Relaxed structures from a DFT study of Te on C's site at the coherent twin boundary on (111) in C (Fd-3m)

They can include metastable forms and reference structures, such as a clean host or a free molecule. Learned potentials proposed many of the starting structures, and made any amorphous part.

A guest at one site (C431Te), relaxed in r2SCAN:
432
Lattice="7.5515 -4.3599 0 0 8.7197 0 0 0 37.0507" pbc="T T T"
C 3.786 -2.186 1.471
C 6.305 -2.189 1.47
C 0.014 -0.008 1.479
C 2.536 -0.006 1.47
C 5.049 -0.009 1.473
C 1.279 2.174 1.465
C 3.803 2.179 1.456
C 6.309 2.166 1.465
C 0.014 4.338 1.456
C 2.533 4.352 1.473
C 5.048 4.354 1.47
C 1.274 6.526 1.47
C 5.041 -2.91 1.98
C 1.274 -0.735 1.989
C 3.79 -0.734 1.989
C 6.305 -0.742 1.983
C 0.015 1.449 1.985
C 5.054 1.446 1.98
C 2.556 1.459 1.957
C 1.275 3.621 1.981
C 3.795 3.631 1.983
C 6.304 3.623 1.985
C 0.015 5.777 1.958
C 2.531 5.805 1.989
C 5.035 -2.907 3.515
C 1.28 -0.739 3.529
C 3.79 -0.731 3.534
C 6.299 -0.745 3.527
C 5.054 1.44 3.524
C 0.021 1.463 3.525
C 2.572 1.471 3.472
C 1.28 3.623 3.524
C 3.795 3.637 3.527
C 6.295 3.611 3.526
C 0.012 5.758 3.474
C 2.528 5.804 3.535
C 6.284 -3.628 4.027
C 2.528 -1.46 4.05
C 3.809 0.727 4.037
C 6.299 0.691 4.035
C 1.335 0.783 3.977
C 7.541 2.813 3.979
C 0.012 2.904 4.048
C 2.551 2.92 4.034
C 5.043 2.897 4.048
C 1.275 5.058 4.038
C 5.041 -1.461 4.052
C 3.786 5.085 4.052
C 1.558 0.977 5.418
C 7.484 2.527 5.423
C 6.149 -3.55 5.551
C 2.51 -1.449 5.596
C 5.019 -1.445 5.616
C 3.844 0.739 5.596
C 6.275 0.659 5.608
C 0.011 2.908 5.6
C 5.038 2.896 5.601
C 2.567 2.956 5.607
C 1.282 5.022 5.597
C 3.761 5.095 5.616
C 3.768 -2.176 6.132
C 6.271 -2.156 6.133
C 2.594 0.045 6.096
C 5.04 -0.021 6.125
C 6.254 2.079 6.094
C 3.798 2.189 6.127
C 1.327 2.263 6.092
C 0.003 4.336 6.127
C 2.538 4.365 6.125
C 5.003 4.366 6.133
C 1.258 6.451 6.098
Te 0.197 -0.111 6.221
C 6.267 -2.169 7.713
C 2.498 0.024 7.694
C 5.021 0.003 7.686
C 7.541 -0.006 7.687
C 1.258 2.185 7.696
C 3.774 2.19 7.687
C 6.286 2.174 7.697
C 2.506 4.367 7.686
C 5.01 4.374 7.713
C 1.227 6.541 7.695
C 3.752 6.552 7.689
C 7.442 4.419 8.101
C 3.758 -0.715 8.21
C 6.274 -0.718 8.215
C 2.509 1.466 8.215
C 5.025 1.457 8.21
C 7.535 1.451 8.215
C 1.249 3.636 8.209
C 3.757 3.643 8.215
C 2.497 5.82 8.211
C 5.008 5.826 8.223
C 7.508 -2.86 8.33
C 6.228 3.644 8.33
C 1.237 8.004 8.322
C 3.76 -0.72 9.79
C 6.274 -0.714 9.793
C 2.5 1.461 9.796
C 5.016 1.456 9.791
C 7.534 1.461 9.796
C 1.245 3.645 9.791
C 3.754 3.64 9.793
C 2.502 5.82 9.79
C 5.018 5.821 9.798
C 7.536 -2.858 9.864
C 6.241 3.619 9.864
C 1.258 7.991 9.86
C 6.27 -2.159 10.336
C 2.51 0.008 10.33
C 5.016 0.007 10.307
C 7.536 0.01 10.308
C 1.251 2.202 10.336
C 3.758 2.186 10.308
C 6.268 2.173 10.336
C 2.5 4.369 10.307
C 5.003 4.366 10.336
C 1.246 6.539 10.33
C 3.759 6.547 10.31
C 7.531 4.369 10.366
C 6.271 -2.167 11.867
C 2.509 0.01 11.864
C 5.019 0.006 11.854
C 7.537 0.006 11.854
C 1.252 2.194 11.867
C 3.761 2.187 11.854
C 6.276 2.176 11.868
C 2.502 4.367 11.854
C 5.01 4.37 11.867
C 7.534 4.368 11.883
C 1.244 6.539 11.864
C 3.759 6.547 11.855
C 5.016 -1.444 12.373
C 7.537 -1.444 12.373
C 1.248 0.736 12.379
C 3.764 0.735 12.372
C 6.278 0.728 12.374
C 2.506 2.916 12.373
C 5.018 2.911 12.373
C 7.536 2.908 12.379
C 1.244 5.09 12.372
C 3.757 5.095 12.373
C 6.273 5.096 12.381
C 2.504 7.272 12.371
C 5.019 -1.446 13.911
C 7.539 -1.446 13.91
C 1.248 0.734 13.913
C 3.765 0.733 13.91
C 6.28 0.729 13.911
C 2.507 2.914 13.911
C 5.02 2.911 13.91
C 7.538 2.909 13.913
C 1.246 5.09 13.91
C 3.76 5.094 13.911
C 6.277 5.094 13.913
C 2.505 7.272 13.909
C 7.539 -2.9 14.422
C 3.763 -0.72 14.422
C 6.28 -0.722 14.423
C 2.507 1.46 14.423
C 5.023 1.458 14.423
C 7.539 1.456 14.423
C 1.247 3.638 14.423
C 3.764 3.639 14.423
C 6.28 3.638 14.422
C 2.504 5.819 14.422
C 5.02 5.82 14.424
C 1.247 7.998 14.422
C 7.541 -2.902 15.959
C 3.765 -0.722 15.959
C 6.282 -0.723 15.959
C 2.508 1.458 15.959
C 5.024 1.458 15.959
C 7.541 1.457 15.959
C 1.248 3.637 15.959
C 3.766 3.638 15.959
C 6.282 3.637 15.959
C 2.506 5.818 15.959
C 5.023 5.818 15.96
C 1.248 7.997 15.959
C 6.283 -2.176 16.471
C 2.507 0.004 16.471
C 5.024 0.004 16.471
C 7.542 0.004 16.471
C 1.249 2.184 16.471
C 3.766 2.184 16.471
C 6.283 2.184 16.471
C 2.507 4.364 16.471
C 5.024 4.364 16.471
C 7.541 4.364 16.47
C 1.248 6.544 16.471
C 3.765 6.544 16.471
C 6.285 -2.177 18.007
C 2.509 0.003 18.007
C 5.026 0.003 18.007
C 7.543 0.003 18.007
C 1.251 2.183 18.007
C 3.768 2.183 18.007
C 6.285 2.183 18.007
C 2.509 4.363 18.007
C 5.026 4.363 18.007
C 7.543 4.363 18.007
C 1.25 6.543 18.007
C 3.767 6.543 18.007
C 5.027 -1.45 18.519
C 7.544 -1.45 18.519
C 1.251 0.73 18.519
C 3.768 0.73 18.519
C 6.285 0.73 18.519
C 2.51 2.91 18.519
C 5.027 2.91 18.519
C 7.544 2.91 18.519
C 1.251 5.089 18.519
C 3.768 5.09 18.519
C 6.285 5.089 18.519
C 2.509 7.269 18.519
C 5.029 -1.451 20.056
C 7.546 -1.451 20.056
C 1.253 0.729 20.056
C 3.77 0.729 20.056
C 6.287 0.729 20.056
C 2.511 2.909 20.056
C 5.029 2.909 20.056
C 7.546 2.909 20.056
C 1.253 5.089 20.056
C 3.77 5.089 20.056
C 6.287 5.089 20.056
C 2.511 7.269 20.056
C 7.546 -2.905 20.567
C 3.771 -0.725 20.567
C 6.288 -0.725 20.567
C 2.512 1.455 20.567
C 5.029 1.455 20.567
C 7.546 1.455 20.567
C 1.253 3.635 20.567
C 3.771 3.635 20.567
C 6.288 3.635 20.567
C 2.512 5.815 20.567
C 5.029 5.815 20.567
C 1.253 7.995 20.567
C 7.548 -2.906 22.104
C 3.772 -0.726 22.104
C 6.29 -0.726 22.104
C 2.514 1.454 22.104
C 5.031 1.454 22.104
C 7.548 1.454 22.104
C 1.255 3.634 22.104
C 3.772 3.634 22.104
C 6.29 3.634 22.104
C 2.514 5.814 22.104
C 5.031 5.814 22.104
C 1.255 7.994 22.104
C 6.29 -2.179 22.616
C 2.514 0.001 22.616
C 5.032 0.001 22.616
C 7.549 0.001 22.616
C 1.256 2.18 22.616
C 3.773 2.18 22.616
C 6.29 2.18 22.616
C 2.514 4.36 22.616
C 5.032 4.36 22.616
C 7.549 4.36 22.616
C 1.256 6.54 22.616
C 3.773 6.54 22.616
C 6.292 -2.18 24.152
C 2.516 0 24.152
C 5.033 0 24.152
C 7.551 0 24.152
C 1.258 2.18 24.152
C 3.775 2.18 24.152
C 6.292 2.18 24.152
C 2.516 4.359 24.152
C 5.033 4.359 24.152
C 7.551 4.359 24.152
C 1.258 6.539 24.152
C 3.775 6.539 24.152
C 5.034 -1.454 24.664
C 1.258 0.726 24.664
C 3.775 0.726 24.664
C 6.293 0.726 24.664
C 0 2.906 24.664
C 2.517 2.906 24.664
C 5.034 2.906 24.664
C 1.258 5.086 24.664
C 3.775 5.086 24.664
C 6.293 5.086 24.664
C 0 7.266 24.664
C 2.517 7.266 24.664
C 6.294 -3.635 26.199
C 2.519 -1.455 26.199
C 5.036 -1.455 26.199
C 1.26 0.725 26.199
C 3.777 0.725 26.199
C 6.294 0.725 26.199
C 0.002 2.905 26.199
C 2.519 2.905 26.199
C 5.036 2.905 26.199
C 1.26 5.085 26.199
C 3.777 5.085 26.199
C 0.002 7.265 26.199
C 5.036 -2.908 26.714
C 1.261 -0.729 26.714
C 3.778 -0.729 26.714
C 6.295 -0.729 26.714
C 0.002 1.451 26.714
C 2.519 1.451 26.714
C 5.036 1.451 26.714
C 1.261 3.631 26.714
C 3.778 3.631 26.714
C 6.295 3.631 26.714
C 0.002 5.811 26.714
C 2.519 5.811 26.714
C 5.039 -2.91 28.275
C 1.263 -0.73 28.275
C 3.78 -0.73 28.275
C 6.297 -0.73 28.275
C 0.004 1.45 28.275
C 2.521 1.45 28.275
C 5.039 1.45 28.275
C 1.263 3.63 28.275
C 3.78 3.63 28.275
C 6.297 3.63 28.275
C 0.004 5.81 28.275
C 2.521 5.81 28.275
C 6.298 -3.636 28.79
C 2.522 -1.457 28.791
C 5.039 -1.457 28.79
C 1.263 0.723 28.79
C 3.781 0.723 28.79
C 6.298 0.723 28.79
C 0.005 2.903 28.791
C 2.522 2.903 28.79
C 5.039 2.903 28.791
C 1.263 5.083 28.79
C 3.781 5.083 28.79
C 0.005 7.263 28.79
C 6.3 -3.637 30.325
C 2.524 -1.458 30.326
C 5.041 -1.458 30.326
C 1.265 0.722 30.325
C 3.782 0.722 30.326
C 6.3 0.722 30.326
C 0.007 2.902 30.326
C 2.524 2.902 30.326
C 5.041 2.902 30.326
C 1.265 5.082 30.326
C 3.782 5.082 30.326
C 0.007 7.262 30.325
C 3.783 -2.184 30.838
C 6.3 -2.185 30.838
C 0.007 -0.005 30.837
C 2.524 -0.004 30.838
C 5.042 -0.005 30.837
C 1.266 2.175 30.838
C 3.783 2.175 30.838
C 6.3 2.175 30.838
C 0.007 4.355 30.838
C 2.524 4.355 30.837
C 5.042 4.355 30.838
C 1.266 6.535 30.838
C 3.785 -2.185 32.374
C 6.302 -2.186 32.374
C 0.009 -0.006 32.373
C 2.526 -0.005 32.374
C 5.043 -0.005 32.374
C 1.268 2.174 32.374
C 3.785 2.175 32.374
C 6.302 2.175 32.374
C 0.009 4.354 32.374
C 2.526 4.355 32.374
C 5.044 4.355 32.374
C 1.268 6.534 32.374
C 5.044 -2.912 32.886
C 1.268 -0.732 32.886
C 3.785 -0.732 32.886
C 6.302 -0.733 32.885
C 0.01 1.447 32.885
C 2.527 1.448 32.886
C 5.044 1.448 32.885
C 1.268 3.627 32.885
C 3.785 3.628 32.885
C 6.303 3.628 32.885
C 0.01 5.808 32.886
C 2.527 5.807 32.886
C 5.046 -2.913 34.423
C 1.27 -0.733 34.422
C 3.787 -0.733 34.422
C 6.304 -0.734 34.422
C 0.011 1.446 34.421
C 2.529 1.447 34.423
C 5.046 1.447 34.422
C 1.27 3.626 34.422
C 3.788 3.627 34.422
C 6.305 3.627 34.421
C 0.011 5.806 34.423
C 2.529 5.807 34.422
C 6.305 -3.64 34.934
C 2.529 -1.46 34.934
C 5.046 -1.46 34.935
C 1.27 0.719 34.935
C 3.788 0.72 34.934
C 6.304 0.719 34.934
C 0.012 2.898 34.932
C 2.529 2.9 34.934
C 5.048 2.901 34.932
C 1.271 5.079 34.934
C 3.788 5.08 34.935
C 0.012 7.26 34.935
C 6.306 -3.641 36.472
C 2.53 -1.461 36.47
C 5.047 -1.461 36.472
C 1.272 0.718 36.473
C 3.791 0.72 36.471
C 6.306 0.717 36.47
C 0.013 2.896 36.466
C 2.532 2.9 36.47
C 5.051 2.901 36.466
C 1.272 5.077 36.471
C 3.789 5.08 36.472
C 0.014 7.259 36.473
C 3.787 -2.186 36.984
C 6.306 -2.189 36.982
C 0.014 -0.008 36.987
C 2.532 -0.008 36.984
C 5.048 -0.009 36.984
C 1.273 2.172 36.981
C 3.797 2.177 36.976
C 6.307 2.172 36.981
C 0.013 4.344 36.976
C 2.532 4.353 36.984
C 5.049 4.353 36.982
C 1.273 6.531 36.984

A guest at one site (C431Te), relaxed in r2SCAN:
432
Lattice="7.5515 -4.3599 0 0 8.7197 0 0 0 37.0507" pbc="T T T"
C 3.766 -2.174 1.48
C 6.29 -2.181 1.492
C 0.001 -0.001 1.505
C 2.52 0.003 1.492
C 5.035 -0.001 1.492
C 1.264 2.179 1.492
C 3.787 2.185 1.48
C 6.296 2.176 1.493
C 0.001 4.347 1.48
C 2.518 4.359 1.492
C 5.034 4.363 1.493
C 1.257 6.536 1.492
C 5.014 -2.895 1.988
C 1.26 -0.728 2.014
C 3.773 -0.722 2.004
C 6.292 -0.733 2.004
C 0.001 1.453 2.014
C 2.539 1.465 1.989
C 5.041 1.454 2.004
C 1.262 3.627 2.004
C 3.78 3.637 2.004
C 6.293 3.632 2.014
C 0.001 5.788 1.988
C 2.512 5.813 2.004
C 4.981 -2.876 3.509
C 3.773 -0.715 3.549
C 6.285 -0.736 3.549
C 5.047 1.45 3.549
C 2.572 1.484 3.509
C 1.268 3.624 3.549
C 3.78 3.644 3.549
C 0.001 5.75 3.509
C 2.506 5.81 3.549
C 1.269 -0.733 3.569
C 0.001 1.464 3.569
C 6.284 3.627 3.57
C 6.212 -3.587 4.037
C 1.341 0.773 4.037
C 0.001 7.171 4.037
C 2.518 -1.454 4.071
C 5.012 -1.439 4.058
C 3.801 0.739 4.058
C 6.292 0.698 4.058
C 0.001 2.906 4.071
C 2.541 2.921 4.058
C 5.036 2.906 4.071
C 1.261 5.058 4.058
C 3.752 5.098 4.058
C 5.922 -3.419 5.561
C 2.509 -1.449 5.615
C 4.986 -1.402 5.621
C 3.846 0.742 5.621
C 6.273 0.658 5.621
C 1.63 0.94 5.561
C 0.001 2.896 5.615
C 5.044 2.911 5.615
C 2.567 2.957 5.621
C 1.28 5.018 5.621
C 3.707 5.102 5.621
C 0.001 6.837 5.561
Te 0 8.719 5.893
C 3.745 -2.162 6.138
C 6.203 -2.107 6.14
C 2.626 0.041 6.14
C 5.035 -0.001 6.135
C 6.276 2.064 6.14
C 3.808 2.197 6.138
C 1.35 2.252 6.14
C 0.001 4.323 6.138
C 2.518 4.359 6.135
C 4.927 4.402 6.14
C 1.278 6.424 6.14
C 3.762 -2.172 7.689
C 6.271 -2.17 7.692
C 2.538 0.013 7.692
C 5.035 -0.001 7.689
C 1.282 2.189 7.692
C 3.791 2.187 7.689
C 6.296 2.155 7.692
C 0.001 4.343 7.689
C 2.518 4.359 7.689
C 5.015 4.373 7.692
C 1.257 6.515 7.692
C 0.001 -0.001 7.861
C 5.023 -2.9 8.212
C 1.277 -0.738 8.236
C 3.779 -0.724 8.213
C 6.29 -0.727 8.213
C 5.037 1.449 8.213
C 0.001 1.473 8.236
C 2.53 1.46 8.212
C 1.263 3.633 8.213
C 3.774 3.636 8.213
C 6.276 3.622 8.236
C 0.001 5.798 8.212
C 2.516 5.809 8.213
C 5.033 -2.906 9.78
C 1.275 -0.736 9.796
C 3.779 -0.727 9.78
C 6.292 -0.725 9.78
C 0.001 1.47 9.796
C 2.52 1.454 9.78
C 5.034 1.45 9.78
C 1.261 3.635 9.78
C 3.774 3.633 9.78
C 6.278 3.624 9.796
C 0.001 5.81 9.78
C 2.519 5.81 9.78
C 3.777 -2.181 10.298
C 6.291 -2.175 10.302
C 0.001 -0.001 10.302
C 2.524 -0.001 10.302
C 5.035 -0.001 10.298
C 1.262 2.184 10.302
C 3.777 2.179 10.298
C 6.291 2.174 10.302
C 0.001 4.359 10.298
C 2.518 4.359 10.298
C 5.029 4.359 10.302
C 1.262 6.534 10.302
C 3.776 -2.18 11.837
C 6.292 -2.179 11.839
C 0.001 -0.001 11.838
C 2.521 0 11.839
C 5.035 -0.001 11.837
C 1.262 2.181 11.839
C 3.777 2.179 11.837
C 6.293 2.176 11.839
C 0.001 4.359 11.837
C 2.518 4.359 11.837
C 5.033 4.36 11.839
C 1.26 6.536 11.839
C 6.293 -3.633 12.351
C 2.518 -1.454 12.351
C 5.034 -1.453 12.352
C 1.261 0.727 12.351
C 3.778 0.727 12.352
C 6.294 0.725 12.352
C 0.001 2.906 12.351
C 2.519 2.907 12.352
C 5.035 2.906 12.351
C 1.259 5.085 12.352
C 3.776 5.086 12.352
C 0.001 7.264 12.351
C 6.293 -3.634 13.89
C 2.518 -1.454 13.89
C 5.035 -1.454 13.89
C 1.26 0.726 13.89
C 3.777 0.726 13.89
C 6.294 0.725 13.89
C 0.001 2.906 13.89
C 2.519 2.906 13.89
C 5.035 2.906 13.89
C 1.259 5.085 13.89
C 3.776 5.086 13.89
C 0.001 7.265 13.89
C 5.035 -2.907 14.403
C 1.259 -0.727 14.403
C 3.776 -0.727 14.403
C 6.294 -0.727 14.403
C 0.001 1.453 14.403
C 2.518 1.453 14.403
C 5.035 1.453 14.403
C 1.26 3.632 14.403
C 3.777 3.633 14.403
C 6.294 3.633 14.403
C 0.001 5.812 14.403
C 2.518 5.812 14.403
C 5.035 -2.907 15.942
C 1.259 -0.727 15.942
C 3.776 -0.727 15.942
C 6.294 -0.727 15.942
C 0.001 1.453 15.942
C 2.518 1.453 15.942
C 5.035 1.453 15.942
C 1.259 3.632 15.942
C 3.777 3.633 15.942
C 6.294 3.633 15.942
C 0.001 5.812 15.942
C 2.518 5.813 15.942
C 3.777 -2.181 16.455
C 6.294 -2.181 16.455
C 0.001 -0.001 16.455
C 2.518 -0.001 16.455
C 5.035 -0.001 16.455
C 1.259 2.179 16.455
C 3.777 2.179 16.455
C 6.294 2.179 16.455
C 0.001 4.359 16.455
C 2.518 4.359 16.455
C 5.035 4.359 16.455
C 1.259 6.539 16.455
C 3.777 -2.181 17.994
C 6.294 -2.181 17.994
C 0.001 -0.001 17.994
C 2.518 -0.001 17.994
C 5.035 -0.001 17.994
C 1.259 2.179 17.994
C 3.777 2.179 17.994
C 6.294 2.179 17.994
C 0.001 4.359 17.994
C 2.518 4.359 17.994
C 5.035 4.359 17.994
C 1.259 6.539 17.994
C 6.294 -3.634 18.507
C 2.518 -1.454 18.507
C 5.035 -1.454 18.507
C 1.259 0.726 18.507
C 3.777 0.726 18.507
C 6.294 0.726 18.507
C 0.001 2.906 18.507
C 2.518 2.906 18.507
C 5.035 2.906 18.507
C 1.259 5.086 18.507
C 3.777 5.086 18.507
C 0.001 7.266 18.507
C 6.294 -3.634 20.046
C 2.518 -1.454 20.046
C 5.035 -1.454 20.046
C 1.259 0.726 20.046
C 3.777 0.726 20.046
C 6.294 0.726 20.046
C 0.001 2.906 20.046
C 2.518 2.906 20.046
C 5.035 2.906 20.046
C 1.259 5.086 20.046
C 3.777 5.086 20.046
C 0.001 7.266 20.046
C 5.035 -2.907 20.558
C 1.259 -0.727 20.558
C 3.777 -0.727 20.558
C 6.294 -0.727 20.558
C 0.001 1.453 20.558
C 2.518 1.453 20.558
C 5.035 1.453 20.558
C 1.259 3.633 20.558
C 3.777 3.633 20.558
C 6.294 3.633 20.558
C 0.001 5.812 20.558
C 2.518 5.812 20.558
C 5.035 -2.907 22.097
C 1.259 -0.727 22.097
C 3.777 -0.727 22.097
C 6.294 -0.727 22.097
C 0.001 1.453 22.097
C 2.518 1.453 22.097
C 5.035 1.453 22.097
C 1.259 3.633 22.097
C 3.777 3.633 22.097
C 6.294 3.633 22.097
C 0.001 5.812 22.097
C 2.518 5.812 22.097
C 3.777 -2.181 22.61
C 6.294 -2.181 22.61
C 0.001 -0.001 22.61
C 2.518 -0.001 22.61
C 5.035 -0.001 22.61
C 1.259 2.179 22.61
C 3.777 2.179 22.61
C 6.294 2.179 22.61
C 0.001 4.359 22.61
C 2.518 4.359 22.61
C 5.035 4.359 22.61
C 1.259 6.539 22.61
C 3.777 -2.181 24.149
C 6.294 -2.181 24.149
C 0.001 -0.001 24.149
C 2.518 -0.001 24.149
C 5.035 -0.001 24.149
C 1.259 2.179 24.149
C 3.777 2.179 24.149
C 6.294 2.179 24.149
C 0.001 4.359 24.149
C 2.518 4.359 24.149
C 5.035 4.359 24.149
C 1.259 6.539 24.149
C 6.294 -3.634 24.662
C 2.518 -1.454 24.662
C 5.035 -1.454 24.662
C 1.259 0.726 24.662
C 3.777 0.726 24.662
C 6.294 0.726 24.662
C 0.001 2.906 24.662
C 2.518 2.906 24.662
C 5.035 2.906 24.662
C 1.259 5.086 24.662
C 3.777 5.086 24.662
C 0.001 7.266 24.662
C 6.294 -3.634 26.2
C 2.518 -1.454 26.2
C 5.035 -1.454 26.2
C 1.259 0.726 26.2
C 3.777 0.726 26.2
C 6.294 0.726 26.2
C 0.001 2.906 26.2
C 2.518 2.906 26.2
C 5.035 2.906 26.2
C 1.259 5.086 26.2
C 3.777 5.086 26.2
C 0.001 7.266 26.2
C 5.035 -2.907 26.716
C 1.259 -0.727 26.716
C 3.777 -0.727 26.716
C 6.294 -0.727 26.716
C 0.001 1.453 26.716
C 2.518 1.453 26.716
C 5.035 1.453 26.716
C 1.259 3.633 26.716
C 3.777 3.633 26.716
C 6.294 3.633 26.716
C 0.001 5.812 26.716
C 2.518 5.812 26.716
C 5.035 -2.907 28.279
C 1.259 -0.727 28.279
C 3.777 -0.727 28.279
C 6.294 -0.727 28.279
C 0.001 1.453 28.279
C 2.518 1.453 28.279
C 5.035 1.453 28.279
C 1.259 3.633 28.279
C 3.777 3.633 28.279
C 6.294 3.633 28.279
C 0.001 5.812 28.279
C 2.518 5.812 28.279
C 6.294 -3.634 28.796
C 2.518 -1.454 28.796
C 5.035 -1.454 28.796
C 1.259 0.726 28.796
C 3.777 0.726 28.796
C 6.294 0.726 28.796
C 0.001 2.906 28.796
C 2.518 2.906 28.796
C 5.035 2.906 28.796
C 1.259 5.086 28.796
C 3.777 5.086 28.796
C 0.001 7.266 28.796
C 6.294 -3.634 30.333
C 2.518 -1.454 30.333
C 5.035 -1.454 30.333
C 1.259 0.726 30.333
C 3.777 0.726 30.333
C 6.294 0.726 30.333
C 0.001 2.906 30.333
C 2.518 2.906 30.333
C 5.035 2.906 30.333
C 1.259 5.086 30.333
C 3.777 5.086 30.333
C 0.001 7.266 30.333
C 3.777 -2.181 30.846
C 6.294 -2.181 30.846
C 0.001 -0.001 30.846
C 2.518 -0.001 30.846
C 5.035 -0.001 30.846
C 1.259 2.179 30.846
C 3.777 2.179 30.846
C 6.294 2.179 30.846
C 0.001 4.359 30.846
C 2.518 4.359 30.846
C 5.035 4.359 30.846
C 1.259 6.539 30.846
C 3.777 -2.181 32.385
C 6.294 -2.181 32.385
C 0.001 -0.001 32.385
C 2.518 -0.001 32.385
C 5.035 -0.001 32.385
C 1.259 2.179 32.385
C 3.777 2.179 32.385
C 6.294 2.179 32.385
C 0.001 4.359 32.385
C 2.518 4.359 32.385
C 5.035 4.359 32.385
C 1.259 6.539 32.385
C 5.035 -2.907 32.898
C 1.259 -0.727 32.898
C 3.777 -0.727 32.898
C 6.294 -0.727 32.898
C 0.001 1.452 32.898
C 2.518 1.453 32.898
C 5.035 1.453 32.898
C 1.26 3.632 32.898
C 3.777 3.633 32.898
C 6.294 3.633 32.898
C 0.001 5.813 32.898
C 2.518 5.812 32.898
C 5.035 -2.907 34.438
C 1.259 -0.727 34.437
C 3.776 -0.727 34.437
C 6.294 -0.728 34.437
C 0.001 1.452 34.437
C 2.518 1.453 34.438
C 5.036 1.453 34.437
C 1.259 3.632 34.437
C 3.777 3.633 34.437
C 6.294 3.633 34.437
C 0.001 5.813 34.438
C 2.518 5.813 34.437
C 2.517 -1.453 34.949
C 5.035 -1.454 34.95
C 3.777 0.726 34.95
C 6.294 0.726 34.95
C 0.001 2.904 34.949
C 2.518 2.906 34.95
C 5.037 2.907 34.949
C 1.259 5.086 34.95
C 3.776 5.086 34.95
C 6.294 -3.634 34.951
C 1.259 0.726 34.951
C 0.001 7.266 34.951
C 6.294 -3.634 36.492
C 2.516 -1.452 36.486
C 5.034 -1.454 36.489
C 1.259 0.726 36.492
C 3.778 0.727 36.489
C 6.294 0.725 36.489
C 0.001 2.903 36.486
C 2.519 2.906 36.489
C 5.038 2.907 36.486
C 1.259 5.085 36.489
C 3.776 5.087 36.489
C 0.001 7.266 36.492
C 3.771 -2.177 36.997
C 6.294 -2.181 37.003
C 0.001 -0.001 37.009
C 2.517 0 37.003
C 5.035 -0.001 37.003
C 1.26 2.179 37.003
C 3.783 2.183 36.997
C 6.295 2.18 37.003
C 0.001 4.352 36.997
C 2.518 4.359 37.003
C 5.036 4.36 37.003
C 1.259 6.539 37.003
